Relaxed structures: amorphous SiO2/HfO2 with an oxide layer of 50% Nb and 50% Te

Each slab has the added oxide between SiO2 below and HfO2 above. Learned potentials melted, quenched and relaxed it. DFT then relaxed only its middle, for up to 12 steps.

A slab (Hf24Nb4O114Si24Te4), relaxed in r2SCAN:
170
Lattice="10.5 0 0 0 10.5 0 0 0 30" pbc="T T F"
O 3.287 2.171 5.323
O 3.533 9.895 5.267
O 1.272 0.677 5.356
O 3.229 7.18 5.617
O 9.991 2.781 5.71
O 2.45 4.68 5.834
Si 2.821 0.724 5.87
O 5.011 3.895 6.011
O 9.232 0.253 6.059
Si 0.002 1.269 6.117
O 7.404 2.807 6.167
Si 3.462 3.5 6.23
Si 3.416 8.642 6.298
Si 2.376 6.126 6.528
Si 8.826 3.444 6.638
O 8.62 5.064 6.737
O 0.836 6.633 6.69
Si 6.089 3.212 7.014
O 1.993 8.897 7.094
O 4.726 8.61 7.231
O 7.237 9.408 7.185
O 6.768 6.92 7.431
Si 8.752 9.887 7.359
O 3.221 0.674 7.476
O 9.786 8.64 7.531
Si 0.744 7.982 7.62
O 0.48 1.343 7.677
O 5.498 1.942 7.836
O 3.233 3.182 7.829
Si 6.188 8.374 7.849
Si 7.53 5.58 7.853
O 3.021 6.167 8.043
O 6.457 4.384 8.066
O 9.069 2.975 8.18
Si 3.953 1.817 8.378
O 8.807 0.345 8.678
Si 9.789 1.639 8.737
O 0.971 7.257 9.105
O 8.302 5.809 9.242
Si 2.032 6.015 9.37
O 6.033 8.565 9.449
O 1.603 4.427 9.515
O 3.175 1.969 9.82
O 0.333 2.108 9.949
Si 1.788 2.907 10.136
O 6.439 0.419 10.578
Si 5.699 9.477 10.746
Si 8.37 5.72 10.845
O 2.742 6.324 10.788
O 4.103 9.808 10.85
O 9.341 4.472 11.275
O 8.045 2.225 11.398
O 6.832 5.457 11.416
O 8.846 7.13 11.4
O 2.041 3.064 11.749
Si 7.477 0.756 11.79
O 8.579 10.133 12.014
Te 5.214 4.798 12.08
O 6.265 8.845 12.121
O 1.978 0.481 12.227
Si 9.132 3.134 12.183
Si 3.186 9.9 12.195
Si 2.818 6.838 12.324
O 2.607 8.424 12.41
O 10.346 2.157 12.602
O 4.371 6.386 12.726
Si 1.434 1.928 12.758
Nb 8.569 8.3 12.931
O 6.573 0.961 13.19
O 1.772 6.197 13.364
O 10.35 7.987 13.514
O 4.114 10.255 13.471
O 8.528 3.645 13.575
O 5.787 4.117 13.683
O 7.53 7.319 13.891
Te 5.927 9.924 14.084
O 1.8 2.156 14.314
Si 0.582 6.804 14.344
O 10.045 5.579 14.581
O 8.41 9.699 14.631
Si 9.137 4.305 14.907
O 4.866 5.717 15.593
O 5.193 0.538 15.667
O 10.05 3.252 15.717
O 1.117 7.398 15.73
Te 5.942 4.14 15.811
O 7.796 4.684 15.76
Nb 1.184 2.341 16.135
O 0.003 0.616 16.253
Nb 9.032 9.994 16.362
Te 3.838 9.943 16.462
O 5.418 8.411 16.582
O 2.155 3.809 16.664
O 2.607 1.006 16.78
O 7.634 0.471 17.027
O 9.329 8.162 17.144
Nb 4.812 6.774 17.239
O 3.115 7.66 17.447
O 6.158 5.024 17.535
Hf 1.099 7.705 17.705
O 0.868 5.812 18.345
O 0.937 2.409 18.394
O 4.067 10.212 18.352
O 3.75 5.562 18.522
O 1.268 9.639 18.527
O 6.288 2.552 18.676
O 8.766 2.626 18.74
Hf 2.199 4.219 18.729
O 3.488 2.602 18.837
O 8.603 6.001 18.788
Hf 7.933 7.978 18.79
O 9.037 9.863 18.785
Hf 2.275 0.885 18.93
O 5.932 7.029 18.912
Hf 7.51 4.228 18.983
Hf 7.495 0.88 19.087
O 6.587 9.44 19.234
O 0.595 7.731 19.912
Hf 10.157 5.938 20.144
Hf 10.148 2.54 20.199
Hf 4.927 2.656 20.205
Hf 10.354 9.616 20.23
Hf 4.874 9.703 20.232
O 0.823 4.238 20.299
Hf 4.69 6.014 20.262
O 6.06 4.469 20.362
O 0.867 0.874 20.452
O 6.01 0.931 20.547
O 3.506 0.74 20.643
O 8.679 7.898 20.635
O 8.798 0.914 20.731
O 8.789 4.291 20.703
O 3.485 4.373 20.704
O 3.908 7.898 20.665
O 4.726 2.603 22.337
O 4.727 6.105 22.333
O 4.725 9.606 22.336
O 9.978 2.598 22.353
O 9.978 6.1 22.354
O 9.976 9.596 22.351
O 2.2 2.603 22.535
O 7.452 2.606 22.542
O 2.198 6.103 22.53
O 7.454 6.108 22.542
O 2.198 9.6 22.532
O 7.45 9.609 22.543
Hf 3.317 0.852 22.818
Hf 8.569 0.856 22.837
Hf 3.316 4.355 22.817
Hf 8.569 4.356 22.838
Hf 3.316 7.853 22.815
Hf 8.568 7.859 22.836
Hf 0.738 2.6 23.932
Hf 5.979 2.607 23.925
Hf 0.736 6.101 23.932
Hf 5.979 6.108 23.922
Hf 0.736 9.599 23.93
Hf 5.977 9.608 23.925
O 1.888 0.849 24.349
O 9.946 0.85 24.306
O 4.687 0.859 24.293
O 9.941 4.348 24.311
O 1.884 4.354 24.35
O 4.686 4.36 24.291
O 1.885 7.848 24.35
O 4.686 7.857 24.289
O 9.941 7.856 24.309
O 7.129 0.859 24.36
O 7.126 4.358 24.355
O 7.126 7.859 24.355

A slab (Hf24Nb4O114Si24Te4), relaxed in r2SCAN:
170
Lattice="10.5 0 0 0 10.5 0 0 0 30" pbc="T T F"
O 6.418 1.572 5.383
O 6.151 4.342 5.409
O 4.098 6.416 5.384
O 1.29 6.825 5.428
O 9.166 7.465 5.528
O 8.534 3.008 5.556
O 7.341 9.453 5.69
O 4.811 10.078 5.948
O 0.769 2.7 5.955
Si 6.956 3.012 5.952
O 10.021 4.987 6.018
Si 5.498 5.743 6.016
O 6.619 6.899 5.96
Si 6.309 0.128 6.142
Si 2.75 7.057 6.123
Si 10.364 6.546 6.158
Si 7.791 7.989 6.243
O 2.642 0.963 6.413
Si 9.867 3.431 6.363
O 2.774 8.665 6.354
Si 3.431 10.082 6.777
Si 2.055 2.389 6.911
O 3.116 3.634 6.931
O 5.06 5.32 7.523
O 2.64 6.227 7.517
O 6.863 2.955 7.585
O 6.517 0.387 7.727
O 10.346 6.828 7.769
O 9.66 3.035 7.938
Si 3.524 4.917 7.876
O 8.091 8.083 7.85
O 3.594 10.123 8.383
O 1.585 2.335 8.469
Si 6.589 1.735 8.613
Si 9.029 7.041 8.689
O 8.13 5.674 8.863
O 5.045 2.067 9.082
Si 0.089 2.438 9.14
O 3.553 4.389 9.4
O 10.054 0.933 9.551
O 6.149 4.156 9.834
O 7.555 1.551 9.865
Si 4.747 3.416 9.943
Si 3.918 9.799 9.913
O 5.178 8.765 9.985
O 9.668 7.455 10.108
Si 7.235 5.25 10.161
Si 8.771 0.709 10.515
O 10.423 3.341 10.483
O 2.599 9.075 10.495
O 6.386 6.521 10.689
O 8.289 9.696 10.844
O 4.238 0.458 11.012
Si 5.465 7.728 11.202
O 8.176 4.581 11.279
O 4.43 3.027 11.46
Si 10.216 7.115 11.602
Si 9.683 4.154 11.712
O 10.473 5.555 11.828
O 4.004 7.333 11.833
Si 2.645 8.289 11.908
O 9.098 1.352 11.961
O 1.155 7.698 12.006
Si 3.949 1.615 12.095
O 6.416 8.444 12.321
Si 7.954 8.94 12.258
O 2.389 1.821 12.544
O 9.023 7.755 12.524
O 9.619 3.543 13.209
O 2.838 9.248 13.194
Si 8.378 1.151 13.387
O 8.066 10.027 13.472
O 4.556 1.516 13.604
O 7.066 2.013 13.583
Nb 2.655 2.181 14.441
O 1.334 3.515 14.647
O 9.459 1.213 14.684
O 2.561 7.015 14.748
O 0.098 9.075 14.781
Hf 2.13 9.087 14.99
O 2.099 0.643 15.214
Nb 5.939 2.311 15.219
Nb 9.915 3.45 15.194
O 4.044 2.995 15.449
O 7.875 3.109 15.641
Te 9.364 10.011 15.791
O 6.063 0.754 15.939
O 9.36 5.041 15.87
O 6.77 5.822 15.91
Te 5.656 7.308 15.872
Te 2.331 5.898 16.219
O 3.663 9.186 16.269
O 4.206 6.444 16.841
O 0.067 2.909 16.874
O 5.954 3.413 17.03
O 1.137 7.086 16.963
Nb 7.719 4.407 17.111
O 0.073 10.478 17.068
O 6.233 7.97 17.504
Te 4.266 10.2 17.811
O 2.571 0.304 18.38
O 8.185 3.044 18.361
O 9.151 5.325 18.549
O 1.206 5.095 18.74
O 6.576 5.211 18.679
Hf 10.408 3.46 18.829
O 4.059 8.537 18.849
O 9.289 8.594 18.827
O 4.495 1.741 18.866
O 4.01 5.071 18.948
O 1.327 8.526 18.968
Hf 5.317 3.474 19.092
Hf 5.188 6.806 19.065
Hf 0.206 6.868 19.093
O 9.899 1.53 19.217
Hf 0.185 10.18 19.153
O 7.089 0.037 19.804
O 1.619 3.022 19.993
Hf 2.987 1.443 20.294
Hf 8.142 1.68 20.264
Hf 2.558 4.912 20.339
Hf 7.987 5.193 20.312
O 6.806 7.112 20.25
Hf 7.967 8.813 20.316
Hf 2.717 8.648 20.431
O 6.785 3.289 20.475
O 1.587 6.737 20.6
O 1.544 10.443 20.637
O 9.369 3.604 20.722
O 4.033 3.352 20.822
O 9.356 6.761 20.756
O 4.121 6.902 20.789
O 4.081 10.282 20.85
O 9.377 10.263 20.857
O 2.938 1.607 22.446
O 8.188 1.607 22.449
O 2.938 5.109 22.446
O 8.188 5.108 22.448
O 2.939 8.607 22.445
O 8.189 8.605 22.448
O 0.216 1.604 22.648
O 5.467 1.606 22.644
O 0.216 5.104 22.646
O 5.467 5.105 22.643
O 0.217 8.604 22.645
O 5.467 8.607 22.642
Hf 4.355 3.357 22.929
Hf 9.604 3.353 22.934
Hf 4.354 6.856 22.928
Hf 9.604 6.853 22.933
Hf 4.356 10.357 22.93
Hf 9.606 10.352 22.933
Hf 1.692 1.604 24.033
Hf 6.941 1.605 24.033
Hf 1.692 5.103 24.033
Hf 6.941 5.105 24.033
Hf 1.693 8.602 24.032
Hf 6.94 8.605 24.032
O 2.987 3.356 24.401
O 8.237 3.357 24.407
O 2.988 6.856 24.404
O 8.237 6.856 24.408
O 2.989 10.355 24.402
O 8.238 10.354 24.406
O 0.546 3.354 24.461
O 5.796 3.357 24.457
O 0.548 6.854 24.458
O 5.796 6.856 24.455
O 0.547 10.353 24.458
O 5.796 10.357 24.455

A slab (Hf24Nb4O114Si24Te4), relaxed in r2SCAN:
170
Lattice="10.5 0 0 0 10.5 0 0 0 30" pbc="T T F"
O 5.259 4.156 5.333
O 2.559 4.74 5.263
O 4.433 6.752 5.277
O 10.474 4.151 5.6
Si 4.066 5.213 5.711
O 2.59 8.597 5.71
O 5.955 1.586 5.817
O 5.133 9.379 5.773
O 7.864 3.404 6.011
O 10.284 9.016 5.988
Si 4.122 8.143 6.116
Si 6.244 3.152 6.197
Si 1.242 4.993 6.215
O 0.971 6.608 6.246
O 7.634 10.082 6.274
Si 6.064 0.06 6.431
Si 1.165 8.214 6.417
Si 9.262 3.897 6.675
Si 8.955 9.348 6.913
O 3.843 5.244 7.31
O 9.126 5.378 7.317
O 8.441 7.936 7.487
O 5.896 3.523 7.743
O 4.256 7.725 7.714
O 1.379 4.453 7.766
O 5.434 0.229 7.931
O 9.848 2.943 7.889
O 1.408 8.662 7.95
O 6.817 6.023 8.091
O 9.446 10.3 8.127
Si 8.358 6.497 8.167
Si 3.867 6.323 8.504
Si 6.134 4.733 8.804
Si 0.545 3.571 8.864
O 2.566 6.65 9.319
Si 1.604 7.94 9.435
Si 5.946 0.403 9.498
O 4.851 5.49 9.5
O 8.672 6.585 9.723
O 7.379 10.187 9.656
Si 8.984 10.325 9.685
O 1.218 2.528 9.887
O 7.143 4.247 9.946
O 10.421 4.637 9.866
O 6.144 1.918 10.008
O 9.583 1.181 10.308
O 0.504 7.176 10.35
O 2.236 9.082 10.37
Si 9.917 5.987 10.54
O 9.537 9.16 10.667
O 4.968 10.296 10.657
Si 6.583 3.144 10.961
Si 0.39 1.749 11.077
O 1.527 0.753 11.627
O 5.269 3.748 11.677
Si 2.008 9.738 11.824
O 7.738 2.827 11.994
O 9.57 5.563 12.025
Si 4.757 0.124 12.244
Si 9.69 8.969 12.293
O 10.277 2.437 12.417
O 4.219 1.594 12.605
O 0.807 8.999 12.627
O 3.447 9.679 12.625
O 8.804 10.214 12.829
Si 4.404 3.168 12.915
O 2.892 3.832 12.929
Te 2.388 5.687 13.137
O 9.074 7.75 13.101
O 6.138 10.412 13.107
Si 8.839 2.726 13.161
Si 7.616 0.138 13.836
O 7.115 5.797 13.922
Nb 8.955 5.895 13.862
O 9.135 3.98 14.11
O 8.123 1.644 14.164
O 0.94 5.533 14.206
O 5.167 3.468 14.277
O 3.835 6.074 14.354
Te 4.433 8.083 15.075
O 7.58 9.813 15.245
Hf 5.811 5.019 15.337
O 9.255 6.747 15.532
O 0.033 9.754 15.557
Te 1.024 2.217 15.699
O 2.773 8.121 15.969
O 2.449 3.408 16.091
O 5.478 6.95 16.106
Hf 9.089 8.579 16.136
O 4.893 9.736 16.16
O 2.069 0.805 16.372
O 7.323 4.419 16.372
Hf 1.553 9.409 16.849
O 6.821 1.51 17.12
O 4.895 4.044 17.083
O 0.011 2.616 17.205
Nb 6.372 10.236 17.184
O 7.552 8.73 17.573
O 10.445 8.399 17.684
Te 3.419 3.115 17.805
Hf 6.935 3.45 18.015
O 2.46 4.481 18.587
O 2.34 9.478 18.756
O 5.12 7.701 18.924
O 5.587 10.359 18.879
O 9.267 0.837 18.98
O 8.693 3.477 19.039
O 6.417 5.233 18.997
O 1.631 1.605 19.088
O 8.946 6.268 19.092
Nb 10.382 2.336 19.204
Hf 7.116 7.217 19.236
O 1.838 6.929 19.334
O 5.601 2.709 19.555
Hf 10.397 7.675 19.612
Nb 3.488 8.01 19.71
O 8.423 8.625 20.06
O 0.286 3.907 20.407
Hf 5.391 0.938 20.516
Hf 1.963 0.205 20.567
Hf 2.086 5.142 20.582
Hf 8.928 4.898 20.674
O 0.361 9.323 20.671
Hf 9.001 10.398 20.735
Hf 5.64 4.636 20.82
O 3.687 4.121 20.939
O 3.654 9.397 20.891
O 7.271 0.964 21.13
O 0.105 1.33 21.094
O 3.551 1.401 21.14
O 7.032 6.504 21.1
O 3.616 6.663 21.086
O 0.082 6.363 21.157
O 7.343 3.856 21.315
O 1.924 0.123 22.786
O 5.423 0.124 22.786
O 8.926 0.124 22.786
O 1.923 5.375 22.785
O 5.424 5.375 22.785
O 8.925 5.374 22.783
O 1.924 2.649 22.978
O 5.424 2.65 22.98
O 8.922 2.65 22.978
O 1.923 7.901 22.976
O 5.424 7.901 22.98
O 8.924 7.9 22.978
Hf 0.172 1.535 23.268
Hf 3.673 1.534 23.269
Hf 7.173 1.535 23.269
Hf 0.173 6.785 23.267
Hf 3.673 6.786 23.267
Hf 7.173 6.786 23.267
Hf 1.924 4.121 24.367
Hf 5.424 4.121 24.368
Hf 8.924 4.121 24.368
Hf 1.924 9.37 24.369
Hf 5.425 9.371 24.369
Hf 8.925 9.371 24.369
O 0.174 0.165 24.743
O 3.674 0.165 24.744
O 7.173 0.164 24.743
O 0.173 5.415 24.741
O 3.673 5.415 24.741
O 7.176 5.414 24.741
O 0.173 2.974 24.791
O 3.674 2.974 24.794
O 7.173 2.973 24.796
O 0.174 8.223 24.792
O 3.673 8.223 24.793
O 7.174 8.223 24.795

A slab (Hf24Nb4O114Si24Te4), relaxed in r2SCAN:
170
Lattice="10.5 0 0 0 10.5 0 0 0 30" pbc="T T F"
O 8.712 0.802 5.261
O 3.571 0.845 5.428
O 0.924 1.578 5.376
O 3.072 6.178 5.417
O 9.361 3.34 5.503
O 2.744 3.464 5.517
O 8.337 8.736 5.703
O 6.132 10.405 5.66
Si 9.87 1.815 5.841
O 0.664 5.128 5.825
Si 2.43 1.911 5.945
O 8.807 6.131 5.913
O 4.128 8.732 5.887
Si 7.721 10.218 6.005
Si 2.249 4.91 6.066
Si 9.651 4.77 6.247
Si 4.583 10.281 6.186
Si 3.612 7.319 6.473
Si 8.448 7.494 6.743
O 9.931 1.533 7.445
O 4.711 6.505 7.352
O 7.008 7.413 7.437
O 2.352 7.602 7.483
O 2.51 1.845 7.573
O 7.852 10.403 7.618
O 2.392 4.998 7.691
O 4.439 0.126 7.789
O 9.295 4.494 7.82
O 9.434 7.773 8.021
O 7.606 2.42 8.114
O 6.715 4.896 8.201
Si 6.062 6.389 8.212
Si 8.604 1.15 8.298
Si 2.115 6.365 8.522
Si 3.667 1.329 8.591
Si 7.96 3.932 8.572
O 4.771 2.489 8.967
O 0.697 6.595 9.189
Si 10.211 7.855 9.398
O 0.242 9.379 9.688
O 8.996 0.85 9.842
O 3.089 6.39 9.811
O 5.823 6.793 9.759
O 3.052 0.587 9.867
O 6.311 10.21 9.863
O 8.21 4.029 10.221
Si 10.211 0.11 10.633
Si 4.648 2.911 10.553
O 5.13 4.407 10.66
O 9.541 7.419 10.806
O 0.786 1.295 10.9
Si 2.373 1.312 11.136
O 3.097 2.779 11.136
Si 5.534 5.898 11.074
Si 2.897 6.949 11.32
O 2.899 8.564 11.375
Te 6.539 0.264 11.528
O 5.552 1.963 11.514
Si 8.152 4.634 11.746
O 6.962 5.767 11.843
O 1.458 6.442 11.904
O 4.316 6.464 12.001
Si 10.352 6.716 12.052
O 9.695 10.067 12.062
O 9.559 5.311 12.225
O 2.728 0.448 12.449
O 5.106 9.809 12.368
Si 3.512 9.503 12.554
O 7.816 3.541 12.915
O 10.155 7.74 13.298
Si 9.67 9.304 13.514
O 3.285 8.88 13.976
O 8.144 9.245 14.055
Te 7.299 7.386 14.388
Te 4.464 1.765 14.492
Si 7.335 3.764 14.481
O 0.183 10.053 14.533
O 5.984 2.864 14.737
O 5.61 7.939 14.82
O 7.131 5.308 14.854
O 5.048 0.238 15.378
O 8.397 3.143 15.56
O 3.392 2.457 15.811
Nb 4.138 8.955 15.822
O 2.935 7.366 16.13
O 7.954 7.491 16.226
O 2.53 10.018 16.258
Nb 0.674 10.289 16.379
O 9.088 0.534 16.616
O 1.466 4.807 16.847
Nb 8.195 2.006 17.11
O 0.962 1.545 17.239
Te 8.568 5.966 17.234
O 0.201 8.755 17.209
O 5.009 8.601 17.384
Hf 2.41 3.119 17.453
O 3.862 4.799 17.532
Nb 2.523 6.23 17.483
O 6.47 1.754 17.596
O 7.037 5.078 17.721
O 9.013 2.603 18.761
O 8.916 7.056 18.799
O 1.323 6.83 18.862
O 3.863 2.779 18.956
O 3.832 6.759 19.028
Hf 5.237 4.953 19.094
O 1.418 10.193 19.113
O 1.321 3.157 19.161
O 6.611 10.123 19.185
Hf 0.182 8.551 19.338
O 9.434 10.224 19.266
O 4.144 10.258 19.286
Hf 0.285 1.388 19.439
Hf 5.468 1.383 19.496
Hf 5.375 8.517 19.488
O 6.291 6.542 19.709
O 6.363 3.458 19.791
Hf 8.124 3.075 20.672
Hf 2.709 3.216 20.721
Hf 2.624 6.638 20.729
Hf 8.026 6.82 20.712
Hf 2.771 10.184 20.712
Hf 8.009 10.165 20.675
O 6.938 1.373 20.942
O 4.239 4.881 20.937
O 1.582 8.417 20.873
O 1.641 1.417 20.965
O 8.825 4.947 21.006
O 1.699 4.954 21.015
O 6.877 8.504 21.015
O 9.489 1.54 21.123
O 9.431 8.329 21.056
O 4.136 8.412 21.135
O 4.196 1.481 21.187
O 3.024 3.176 22.798
O 8.279 3.194 22.797
O 3.03 6.665 22.803
O 8.282 6.694 22.796
O 3.023 10.189 22.807
O 8.276 10.183 22.805
O 0.301 3.187 22.999
O 5.553 3.185 22.985
O 0.309 6.688 22.996
O 5.555 6.682 22.987
O 0.302 10.185 23.012
O 5.548 10.186 23.001
Hf 4.432 1.437 23.287
Hf 9.689 1.437 23.29
Hf 4.433 4.932 23.281
Hf 9.689 4.94 23.283
Hf 4.44 8.431 23.285
Hf 9.689 8.435 23.294
Hf 1.773 3.183 24.386
Hf 7.017 3.189 24.378
Hf 1.772 6.679 24.388
Hf 7.023 6.685 24.378
Hf 1.774 10.183 24.395
Hf 7.02 10.187 24.386
O 8.309 4.944 24.748
O 0.622 1.438 24.82
O 3.063 1.436 24.764
O 5.87 1.442 24.811
O 8.309 1.444 24.752
O 0.619 4.938 24.815
O 3.062 4.923 24.758
O 5.868 4.936 24.807
O 0.624 8.43 24.825
O 3.064 8.427 24.752
O 5.873 8.433 24.809
O 8.312 8.436 24.761

A slab (Hf24Nb4O114Si24Te4), relaxed in r2SCAN:
170
Lattice="10.5 0 0 0 10.5 0 0 0 30" pbc="T T F"
O 4.519 5.859 5.248
O 6.736 7.377 5.387
O 4.384 8.617 5.35
O 4.951 3.143 5.583
O 8.844 5.83 5.726
O 5.227 0.574 5.785
Si 5.155 7.275 5.771
O 8.979 3.137 5.925
O 2.621 10.382 6.037
O 0.638 4.596 6.182
Si 4.517 4.554 6.239
Si 8.043 7.101 6.322
Si 4.161 9.939 6.257
O 8.569 0.456 6.431
Si 9.541 4.578 6.441
O 9.036 8.365 6.384
O 1.422 2.11 6.492
Si 5.426 1.963 6.6
Si 8.461 1.982 6.947
O 3.075 4.313 6.933
Si 1.624 3.633 7.047
Si 1.598 0.597 7.073
O 6.899 2.22 7.166
Si 9.264 9.726 7.221
O 5.689 4.797 7.346
O 0.322 10.137 7.265
O 5.017 7.252 7.398
O 7.51 6.721 7.82
O 4.37 9.854 7.896
O 4.508 1.939 7.954
O 9.303 4.631 8.075
Si 6.006 6.187 8.119
O 9.339 2.092 8.328
O 2.257 0.732 8.551
O 1.1 3.578 8.6
Si 3.866 0.668 8.737
O 8.564 9.489 8.688
Si 10.008 3.449 8.96
O 5.571 6.057 9.64
Si 8.225 9.147 10.229
O 4.303 0.667 10.29
O 6.62 8.925 10.434
O 9.834 3.602 10.534
O 7.359 4.46 10.639
O 8.899 7.784 10.773
Si 6.088 5.391 11.001
O 8.653 10.49 11.159
O 3.043 2.581 11.518
Si 8.642 4.043 11.532
O 5.074 4.326 11.638
Si 3.592 1.053 11.697
O 2.666 5.308 11.678
O 0.524 6.802 11.699
Si 6.061 8.286 11.835
O 4.483 8.538 11.937
O 6.352 6.679 11.964
Si 3.577 4.034 12.134
Si 9.469 6.971 12.092
O 2.586 10.3 12.092
O 8.97 5.407 12.319
O 8.353 2.696 12.425
Te 7.675 0.86 12.559
Si 1.702 6.226 12.633
Si 3.239 8.973 12.877
O 4.633 1.102 12.98
O 6.841 9.102 13.01
O 2.405 7.624 13.162
O 9.161 7.82 13.403
O 3.499 3.928 13.733
O 1.12 5.285 13.82
O 8.819 0.396 13.987
Te 1.506 3.305 14.098
O 3.701 9.592 14.317
Si 4.052 0.681 14.483
O 10.285 2.456 14.739
Nb 7.721 8.327 14.754
O 2.76 1.6 14.858
O 6.798 6.814 14.96
Si 9.365 1.3 15.345
Te 5.59 5.187 15.542
O 6.898 9.666 15.733
O 4.925 1.068 15.786
O 1.872 3.706 15.903
O 9.107 8.149 16.037
O 8.058 1.945 16.091
Te 0.44 8.547 16.118
O 0.868 6.749 16.219
O 10.117 0.268 16.321
O 9.717 4.479 16.526
O 4.45 3.999 16.649
O 6.989 4.549 16.651
O 4.811 6.437 16.684
Nb 3.407 2.277 16.84
Nb 8.466 3.491 17.329
Hf 1.063 5.079 17.259
Hf 6.245 0.121 17.43
O 2.057 1.174 17.361
O 0.324 8.923 17.96
O 4.8 9.513 18.083
O 4.605 1.751 18.167
O 9.657 2.066 18.243
O 2.63 3.837 18.28
Hf 4.065 5.407 18.338
Hf 0.439 0.479 18.359
O 2.272 6.458 18.471
O 7.278 9.302 18.629
O 6.998 1.423 18.91
O 0.244 4.535 18.907
O 8.268 3.901 19.165
O 8.998 6.831 19.29
O 5.27 6.816 19.393
O 5.276 4.127 19.489
O 1.508 1.803 19.785
Hf 5.335 8.801 19.818
O 1.857 9.896 19.772
O 9.532 0.118 19.918
Hf 8.755 8.666 19.916
Hf 5.405 2.177 20.067
Hf 8.749 1.982 20.171
Hf 1.715 3.926 20.238
Hf 9.222 5.287 20.426
Hf 1.856 7.177 20.433
O 4.429 0.277 20.459
O 3.25 5.383 20.539
Nb 2.577 0.661 20.814
O 3.499 2.672 20.993
O 10.302 3.135 21.012
O 0.669 5.598 20.97
Hf 5.482 5.56 20.954
O 0.165 8.225 20.967
O 3.614 8.201 20.971
O 7.062 8.483 20.997
O 7.072 2.646 21.099
O 7.329 5.402 21.158
O 1.892 1.617 22.644
O 5.385 1.614 22.645
O 8.879 1.614 22.646
O 1.889 6.873 22.619
O 5.382 6.868 22.623
O 8.881 6.869 22.62
O 1.889 4.143 22.829
O 5.385 4.141 22.839
O 8.885 4.14 22.834
O 1.891 9.4 22.817
O 5.394 9.398 22.82
O 8.889 9.398 22.818
Hf 0.137 3.028 23.126
Hf 3.636 3.025 23.131
Hf 7.134 3.027 23.132
Hf 0.14 8.283 23.097
Hf 3.641 8.28 23.099
Hf 7.139 8.28 23.101
Hf 1.892 0.359 24.221
Hf 5.392 0.359 24.224
Hf 8.889 0.358 24.223
Hf 1.888 5.621 24.208
Hf 5.385 5.621 24.215
Hf 8.886 5.621 24.21
O 0.139 1.654 24.596
O 3.638 1.653 24.605
O 7.134 1.655 24.607
O 0.139 4.473 24.644
O 7.137 4.473 24.649
O 0.136 6.913 24.569
O 3.634 6.913 24.576
O 7.134 6.913 24.578
O 0.141 9.71 24.635
O 3.642 9.709 24.635
O 7.143 9.71 24.64
O 3.633 4.471 24.651
